Relaxed structures: LaIrSbO6

Biaxial strain was applied to LaIrSbO6 in the (0001) plane. Positive strain is tensile. Indices refer to the conventional cell of the ordered crystal (P312). The atoms and the rest of the lattice relaxed, so that the only stress is the imposed one.

LaIrSbO6 (P312), spin-polarized, relaxed in PBEsol (VASP):
{"group": "P312", "cell": {"a": 5.306, "c": 5.112}, "sites": [["Ir", "1f", "2/3", "1/3", 0.5], ["La", "1c", "1/3", "2/3", 0], ["O", "6l", 0.3365, 0.0303, 0.2885], ["Sb", "1b", 0, 0, 0.5]]}

LaIrSbO6 (P312), spin-polarized, relaxed in MS-B86bl (VASP):
{"group": "P312", "cell": {"a": 5.328, "c": 5.203}, "sites": [["Ir", "1f", "2/3", "1/3", 0.5], ["La", "1c", "1/3", "2/3", 0], ["O", "6l", 0.3352, 0.0301, 0.2906], ["Sb", "1b", 0, 0, 0.5]]}

LaIrSbO6 (P312), -1.5% biaxial strain in the (0001) plane, spin-polarized, relaxed in r2SCAN (VASP):
{"group": "P312", "cell": {"a": 5.224, "c": 5.265}, "sites": [["Ir", "1f", "2/3", "1/3", 0.5], ["La", "1c", "1/3", "2/3", 0], ["O", "6l", 0.3315, 0.0273, 0.291], ["Sb", "1b", 0, 0, 0.5]]}

LaIrSbO6 (P312), -1.5% biaxial strain in the (0001) plane, spin-polarized, relaxed in PBEsol (VASP):
{"group": "P312", "cell": {"a": 5.227, "c": 5.216}, "sites": [["Ir", "1f", "2/3", "1/3", 0.5], ["La", "1c", "1/3", "2/3", 0], ["O", "6l", 0.3358, 0.0289, 0.2889], ["Sb", "1b", 0, 0, 0.5]]}

LaIrSbO6 (P312), -3% biaxial strain in the (0001) plane, spin-polarized, relaxed in r2SCAN (VASP):
{"group": "P312", "cell": {"a": 5.145, "c": 5.366}, "sites": [["Ir", "1f", "2/3", "1/3", 0.5], ["La", "1c", "1/3", "2/3", 0], ["O", "6l", 0.3312, 0.0264, 0.2909], ["Sb", "1b", 0, 0, 0.5]]}

LaIrSbO6 (P312), -3% biaxial strain in the (0001) plane, spin-polarized, relaxed in PBEsol (VASP):
{"group": "P312", "cell": {"a": 5.147, "c": 5.32}, "sites": [["Ir", "1f", "2/3", "1/3", 0.5], ["La", "1c", "1/3", "2/3", 0], ["O", "6l", 0.3352, 0.0273, 0.2892], ["Sb", "1b", 0, 0, 0.5]]}

LaIrSbO6 (P312), -4.5% biaxial strain in the (0001) plane, spin-polarized, relaxed in r2SCAN (VASP):
{"group": "P312", "cell": {"a": 5.065, "c": 5.467}, "sites": [["Ir", "1f", "2/3", "1/3", 0.5], ["La", "1c", "1/3", "2/3", 0], ["O", "6l", 0.3308, 0.025, 0.291], ["Sb", "1b", 0, 0, 0.5]]}

LaIrSbO6 (P312), -4.5% biaxial strain in the (0001) plane, spin-polarized, relaxed in PBEsol (VASP):
{"group": "P312", "cell": {"a": 5.068, "c": 5.424}, "sites": [["Ir", "1f", "2/3", "1/3", 0.5], ["La", "1c", "1/3", "2/3", 0], ["O", "6l", 0.3346, 0.0254, 0.2895], ["Sb", "1b", 0, 0, 0.5]]}

LaIrSbO6 (P312), -4.5% biaxial strain in the (0001) plane, spin-polarized, relaxed in MS-B86bl (VASP):
{"group": "P312", "cell": {"a": 5.088, "c": 5.493}, "sites": [["Ir", "1f", "2/3", "1/3", 0.5], ["La", "1c", "1/3", "2/3", 0], ["O", "6l", 0.3335, 0.0258, 0.2908], ["Sb", "1b", 0, 0, 0.5]]}

LaIrSbO6 (P312), -4.5% biaxial strain in the (0001) plane, other dimensions held, spin-polarized, relaxed in r2SCAN (VASP):
{"group": "P312", "cell": {"a": 5.065, "c": 5.164}, "sites": [["Ir", "1f", "2/3", "1/3", 0.5], ["La", "1c", "1/3", "2/3", 0], ["O", "6l", 0.3307, 0.0298, 0.282], ["Sb", "1b", 0, 0, 0.5]]}

LaIrSbO6 (P312), -4.5% biaxial strain in the (0001) plane, other dimensions held, spin-polarized, relaxed in PBEsol (VASP):
{"group": "P312", "cell": {"a": 5.068, "c": 5.112}, "sites": [["Ir", "1f", "2/3", "1/3", 0.5], ["La", "1c", "1/3", "2/3", 0], ["O", "6l", 0.3343, 0.0305, 0.2801], ["Sb", "1b", 0, 0, 0.5]]}
